Relaxed surfaces of MnZnCu2Te4 (I-42m)

Miller indices refer to the conventional cell with roughly a = 6.0 Å, c = 12.0 Å. A slab's termination, or an adsorbate's site, needn't be the most stable one. Unless it was free, the lattice is the bulk crystal's, which may come from another functional.

A (001) slab (4 Cu, 2 Mn, 8 Te and 2 Zn atoms, net moment 6.1 μB), relaxed in r2SCAN with the first 6 atoms held:
16
Lattice="6.009 0 0 0 6.009 0 0 0 26.3228" pbc="T T F"
Te 1.51 1.51 11.732
Te 4.499 4.499 11.732
Cu 3.004 0 13.161
Cu 0 3.004 13.161
Te 4.515 1.494 14.591
Te 1.494 4.515 14.591
Te 4.523 1.492 8.56
Te 1.486 4.517 8.56
Cu 0 3.004 9.964
Mn 0 0 10.124
Zn 3.004 3.004 10.08
Zn 0 0 16.243
Mn 3.004 3.004 16.199
Cu 3.004 0 16.359
Te 1.518 1.513 17.763
Te 4.49 4.496 17.763

A (001) slab (4 Cu, 2 Mn, 8 Te and 2 Zn atoms, net moment 6.2 μB), relaxed in r2SCAN with the first 8 atoms held:
16
Lattice="6.009 0 0 0 6.009 0 0 0 24.8933" pbc="T T F"
Zn 0 0 10.151
Mn 3.004 3.004 10.151
Te 1.494 1.494 11.732
Te 4.515 4.515 11.732
Cu 3.004 0 13.161
Cu 0 3.004 13.161
Te 4.499 1.51 14.591
Te 1.51 4.499 14.591
Cu 3.004 0 7.472
Cu 0 3.004 7.472
Te 4.533 1.476 8.518
Te 1.476 4.533 8.518
Mn 0 0 16.14
Zn 3.004 3.004 16.191
Te 1.469 1.469 17.623
Te 4.54 4.54 17.623

A (111) slab (12 Cu, 6 Mn, 24 Te and 6 Zn atoms, net moment 20.3 μB), relaxed in r2SCAN with the first 20 atoms held:
48
Lattice="8.498 0 0 -4.249 12.7704 0 0 0 25.8251" pbc="T T F"
Cu 2.124 2.132 10.671
Cu 6.373 2.132 10.671
Te -2.136 9.865 11.147
Te 2.136 9.865 11.147
Mn 0 11.357 11.673
Zn 4.249 11.357 11.673
Te 0 6.466 12.188
Te 4.249 6.459 12.21
Cu -2.124 7.811 12.675
Cu 2.124 7.811 12.675
Te 2.136 2.773 13.15
Te 6.362 2.773 13.15
Mn 0 4.265 13.676
Zn 4.249 4.265 13.676
Te 0 12.137 14.213
Te 4.249 12.145 14.192
Cu 2.124 0.719 14.678
Cu 6.373 0.719 14.678
Te -2.113 8.452 15.154
Te 2.113 8.452 15.154
Te -2.22 11.333 7.057
Te 2.22 11.333 7.057
Te 0 7.913 8.096
Zn 0 12.006 8.141
Te 4.249 7.959 8.267
Cu -2.069 9.301 8.6
Cu 2.069 9.301 8.6
Mn 4.249 11.004 8.807
Te 2.116 4.273 9.301
Te 6.382 4.273 9.301
Zn 0 5.811 9.614
Mn 4.249 5.725 9.677
Te 0 0.714 10.081
Te 4.249 0.791 10.201
Mn 4.249 2.063 15.506
Cu 2.194 6.056 15.809
Cu 6.304 6.056 15.809
Zn 0 9.93 15.842
Mn 4.249 9.971 15.823
Te 4.249 4.727 16.302
Te 0 4.961 16.313
Zn 0 2.402 16.623
Te 2.248 1.364 17.26
Te 6.25 1.364 17.26
Cu -2.088 11.685 17.731
Cu 2.088 11.685 17.731
Te 0 10.508 18.359
Te 4.249 10.67 18.371

A (102) slab (10 Cu, 5 Mn, 20 Te and 5 Zn atoms, net moment 17.1 μB), relaxed in r2SCAN:
40
Lattice="6.009 0 0 0 17.0135 0 0 0 22.9055" pbc="T T F"
Te 4.578 2.147 6.806
Te 4.618 6.588 7.015
Te 4.749 14.86 7.346
Te 4.768 10.991 7.361
Zn 5.65 4.329 7.648
Cu 5.625 0.14 7.857
Cu 5.603 8.7 7.888
Mn 3.192 2.159 9.073
Cu 3.236 6.373 9.114
Mn 5.024 12.976 9.199
Te 1.654 4.355 9.277
Te 1.654 8.418 9.296
Zn 3.074 10.595 9.296
Cu 3.17 14.906 9.32
Te 1.664 16.967 9.294
Te 1.654 12.841 9.517
Cu 0.156 4.274 11.31
Te 4.553 6.31 11.349
Te 4.614 2.172 11.407
Zn 0.196 0.018 11.453
Mn 0.092 8.524 11.453
Te 4.614 14.877 11.498
Te 4.553 10.739 11.556
Cu 0.156 12.775 11.596
Te 1.654 4.208 13.388
Te 1.664 0.082 13.612
Cu 3.17 2.143 13.585
Zn 3.074 6.454 13.61
Te 1.654 8.631 13.609
Te 1.654 12.693 13.629
Mn 5.024 4.072 13.707
Cu 3.236 10.676 13.791
Mn 3.192 14.889 13.833
Cu 5.603 8.349 15.018
Cu 5.625 16.908 15.048
Zn 5.65 12.72 15.257
Te 4.768 6.058 15.544
Te 4.749 2.188 15.559
Te 4.618 10.461 15.89
Te 4.578 14.902 16.099
